Relaxed surfaces of Sr17Ti14O45 (Amm2)

Miller indices refer to the conventional cell with roughly a = 3.9 Å, b = 64.4 Å, c = 7.8 Å. A slab's termination, or an adsorbate's site, needn't be the most stable one. Unless it was free, the lattice is the bulk crystal's, which may come from another functional.

A (031) slab (180 O, 68 Sr and 56 Ti atoms), relaxed in r2SCAN+U with the first 128 atoms held:
304
Lattice="7.8267 0 0 0 34.2829 0 0 0 30.1197" pbc="T T F"
Ti 0 8.448 12.193
Ti 3.913 8.448 12.193
O 1.957 8.465 12.206
O 5.87 8.465 12.206
Sr 1.957 2.282 12.365
Sr 5.87 2.282 12.365
Ti 0 30.323 12.522
O 1.957 30.344 12.549
Ti 3.913 30.323 12.522
O 5.87 30.344 12.549
O 1.957 25.75 12.617
O 5.87 25.75 12.617
O 0 12.738 12.729
O 3.913 12.738 12.729
O 0 19.002 12.655
O 3.913 19.002 12.655
O 0 6.648 12.932
O 3.913 6.648 12.932
Sr 1.957 23.25 12.889
Sr 5.87 23.25 12.889
O 0 0.357 13.073
O 3.913 0.357 13.073
O 1.957 17.129 13.206
O 5.87 17.129 13.206
Ti 0 17.152 13.192
Ti 3.913 17.152 13.192
Sr 1.957 10.958 13.362
Sr 5.87 10.958 13.362
O 0 28.562 13.426
O 3.913 28.562 13.426
Ti 0 4.774 13.529
O 1.957 4.792 13.543
Ti 3.913 4.774 13.529
O 5.87 4.792 13.543
O 0 21.632 13.654
O 3.913 21.632 13.654
Sr 1.957 32.926 13.675
Sr 5.87 32.926 13.675
O 0 15.273 13.807
O 3.913 15.273 13.807
Sr 0 26.166 13.76
Sr 3.913 26.166 13.76
O 0 9.184 14.024
O 3.913 9.184 14.024
O 0 2.931 14.139
O 3.913 2.931 14.139
O 0 31.166 14.334
O 3.913 31.166 14.334
Sr 1.957 19.62 14.369
Sr 5.87 19.62 14.369
Ti 0 13.468 14.524
O 1.957 13.463 14.546
Ti 3.913 13.468 14.524
O 5.87 13.463 14.546
Sr 1.957 7.287 14.699
Sr 5.87 7.287 14.699
Ti 0 1.096 14.876
O 1.957 1.122 14.872
Ti 3.913 1.096 14.876
O 5.87 1.122 14.872
O 0 24.115 15.044
O 3.913 24.115 15.044
Sr 1.957 29.494 14.959
Sr 5.87 29.494 14.959
O 0 17.725 15.076
O 3.913 17.725 15.076
O 0 11.649 15.271
O 3.913 11.649 15.271
O 0 5.391 15.404
O 3.913 5.391 15.404
Ti 0 22.184 15.483
O 1.957 22.186 15.518
Ti 3.913 22.184 15.483
O 5.87 22.186 15.518
Sr 1.957 15.96 15.697
Sr 5.87 15.96 15.697
O 0 33.616 15.653
O 3.913 33.616 15.653
Ti 0 9.795 15.862
O 1.957 9.79 15.882
Ti 3.913 9.795 15.862
O 5.87 9.79 15.882
Sr 1.957 3.619 16.03
Sr 5.87 3.619 16.03
O 0 20.299 16.098
O 3.913 20.299 16.098
Ti 0 31.681 16.21
O 1.957 31.748 16.194
Ti 3.913 31.681 16.21
O 5.87 31.748 16.194
O 0 14.2 16.357
O 3.913 14.2 16.357
O 0 7.933 16.492
O 3.913 7.933 16.492
O 0 1.867 16.688
O 3.913 1.867 16.688
Sr 1.957 24.386 16.818
Sr 5.87 24.386 16.818
O 0 29.872 16.757
O 3.913 29.872 16.757
Ti 0 18.474 16.857
O 1.957 18.495 16.872
Ti 3.913 18.474 16.857
O 5.87 18.495 16.872
Sr 1.957 12.295 17.035
Sr 5.87 12.295 17.035
Ti 0 6.119 17.201
O 1.957 6.113 17.219
Ti 3.913 6.119 17.201
O 5.87 6.113 17.219
O 0 22.704 17.413
O 3.913 22.704 17.413
Sr 1.957 34.244 17.364
Sr 5.87 34.244 17.364
O 0 16.677 17.615
O 3.913 16.677 17.615
O 0 10.407 17.737
O 3.913 10.407 17.737
O 0 4.302 17.959
O 3.913 4.302 17.959
Sr 1.957 20.932 18.04
Sr 5.87 20.932 18.04
O 0 32.243 18.109
O 3.913 32.243 18.109
Ti 0 14.798 18.201
O 1.957 14.813 18.211
Ti 3.913 14.798 18.201
O 5.87 14.813 18.211
O 0 14.788 7.724
O 0 8.736 7.948
O 3.913 8.735 7.954
O 2.082 19.702 8.027
O 5.745 19.702 8.027
O 0 21.409 7.957
O 0 2.381 8.14
O 3.913 2.378 8.14
Ti 0 19.631 8.235
Ti 3.913 19.343 8.36
O 0 30.705 8.378
O 3.913 30.706 8.378
O 1.956 6.998 8.641
O 5.871 6.998 8.641
Sr 1.845 13.26 8.565
Sr 5.982 13.26 8.565
Sr 1.956 0.996 8.732
Sr 5.871 0.996 8.732
Ti 0 7.098 8.655
Ti 3.913 7.095 8.657
O 0 17.729 8.745
O 1.957 28.915 8.811
O 5.87 28.915 8.811
O 0 11.648 8.987
O 3.913 11.651 8.956
O 3.913 17.718 8.987
Ti 0 28.994 8.982
Ti 3.913 28.995 8.981
O 0 5.204 9.222
O 3.913 5.201 9.217
Ti 0 15.782 9.152
Sr 1.956 9.506 9.263
Sr 5.871 9.506 9.263
O 0 33.53 9.304
O 3.913 33.53 9.304
O 2.026 15.787 9.403
O 5.801 15.787 9.403
Sr 1.849 21.911 9.453
Sr 5.978 21.911 9.453
Ti 3.913 3.35 9.6
Ti 0 3.351 9.601
O 0 27.216 9.647
O 3.913 27.214 9.641
Ti 3.913 15.822 9.693
Sr 1.956 31.614 9.739
Sr 5.87 31.614 9.739
O 3.913 20.31 9.913
O 1.957 3.315 9.954
O 5.87 3.315 9.954
O 3.913 14.037 10.073
O 0 19.977 10.08
O 0 14.088 10.277
O 3.913 7.741 10.436
O 0 7.756 10.432
Sr 1.827 18.167 10.649
Sr 6 18.167 10.649
O 0 1.613 10.707
O 3.913 1.612 10.707
Ti 3.913 11.984 10.743
Ti 0 12.018 10.787
O 0 29.553 10.79
O 3.913 29.55 10.79
Sr 1.958 5.742 10.944
Sr 5.869 5.742 10.944
O 1.961 12.217 10.859
O 5.866 12.217 10.859
O 0 22.542 11.091
Sr 1.957 27.727 11.116
Sr 5.869 27.727 11.116
Ti 0 34.009 11.057
Ti 3.913 34.009 11.057
O 3.913 22.62 11.176
O 1.957 34.003 11.211
O 5.87 34.003 11.211
O 3.913 16.502 11.372
O 0 16.614 11.386
O 0 10.322 11.529
O 3.913 10.304 11.493
O 0 4.194 11.804
O 3.913 4.194 11.803
O 1.959 20.772 11.839
O 5.868 20.772 11.839
Ti 3.913 20.892 11.841
O 0 32.136 11.814
O 3.913 32.135 11.813
Ti 0 20.825 11.87
Sr 1.866 14.547 11.984
Sr 5.961 14.547 11.984
Sr 1.956 8.689 18.207
Sr 5.871 8.689 18.207
Ti 0 2.382 18.415
Ti 3.913 2.381 18.415
O 0 25.3 18.413
O 3.913 25.261 18.514
Sr 1.949 30.36 18.457
Sr 5.878 30.36 18.457
O 1.956 2.513 18.634
O 5.871 2.513 18.634
O 3.913 19.049 18.717
O 0 19.23 18.739
O 0 12.958 18.866
O 3.913 12.961 18.877
O 0 0.637 19.133
O 3.913 0.644 19.137
O 0 6.863 19.139
O 3.913 6.863 19.14
O 1.932 23.378 19.209
O 5.894 23.378 19.209
Ti 3.913 23.522 19.2
Sr 2.039 17.461 19.289
Sr 5.788 17.461 19.289
Ti 0 23.713 19.266
O 1.957 11.103 19.538
O 5.87 11.103 19.538
Ti 0 11.172 19.549
Sr 1.957 4.898 19.602
Sr 5.87 4.898 19.602
Ti 3.913 11.17 19.55
O 3.913 21.479 19.798
Ti 0 32.964 19.859
Ti 3.913 32.951 19.858
O 1.954 33.116 19.878
O 5.873 33.116 19.878
O 1.866 28.587 20.161
O 5.961 28.587 20.161
O 0 15.237 20.26
O 3.913 15.282 20.254
Sr 2.157 26.052 20.263
Sr 5.67 26.052 20.263
O 0 21.577 20.366
O 0 9.302 20.481
O 3.913 9.302 20.482
Ti 0 19.772 20.48
O 0 3.026 20.6
O 3.913 3.033 20.599
Sr 1.959 13.574 20.598
Sr 5.867 13.574 20.598
O 1.903 19.725 20.691
O 5.924 19.725 20.691
Ti 0 7.436 20.836
Ti 3.913 7.436 20.837
Ti 3.913 19.936 20.817
Sr 1.961 1.22 20.874
Sr 5.865 1.22 20.874
O 0 31.359 20.864
O 3.913 31.386 20.866
O 3.913 23.879 21.016
O 0 24.28 21.042
O 1.956 7.58 21.208
O 5.87 7.58 21.208
O 0 17.781 21.198
O 3.913 17.791 21.256
O 0 11.83 21.383
O 3.913 11.829 21.386
Sr 3.913 28.903 21.416
Sr 0 29.04 21.383
Sr 2.063 22.421 21.518
Sr 5.763 22.421 21.518
O 0 5.552 21.554
O 3.913 5.554 21.559
O 3.913 26.694 21.58
O 0 33.92 21.719
O 3.913 33.936 21.733
Sr 1.956 10.139 21.792
Sr 5.871 10.139 21.792
Ti 0 16.16 21.804
Ti 3.913 16.174 21.831
Ti 0 3.887 22.149
Ti 3.913 3.888 22.15
O 1.95 15.756 22.198
O 5.877 15.756 22.198
Sr 1.964 32.389 22.224
Sr 5.863 32.389 22.224
O 3.913 20.852 22.32
O 1.957 3.556 22.535
O 5.87 3.556 22.535
